Relaxed structures from a DFT study of gaseous OCH3; name: methoxy radical

They can include metastable forms and fragments. An ion may have rearranged or come apart. Learned potentials proposed many of the starting structures.

The neutral form of the molecule with SMILES C[O] (1 C, 3 H and 1 O atoms, doublet), relaxed in ωB97X-D3(BJ):
5
pbc="F F F"
C -0.047 -0.028 0.015
O 1.315 -0.091 0.112
H -0.254 0.903 -0.545
H -0.472 -0.854 -0.573
H -0.542 0.07 0.991

The anion of the molecule with SMILES C[O] (1 C, 3 H and 1 O atoms, charge -1, singlet), relaxed in ωB97X-D3(BJ):
5
pbc="F F F"
C 0.022 -0.009 -0.001
O 1.26 -0.515 -0.08
H -0.79 -0.636 -0.483
H -0.372 0.153 1.05
H -0.12 1.007 -0.486
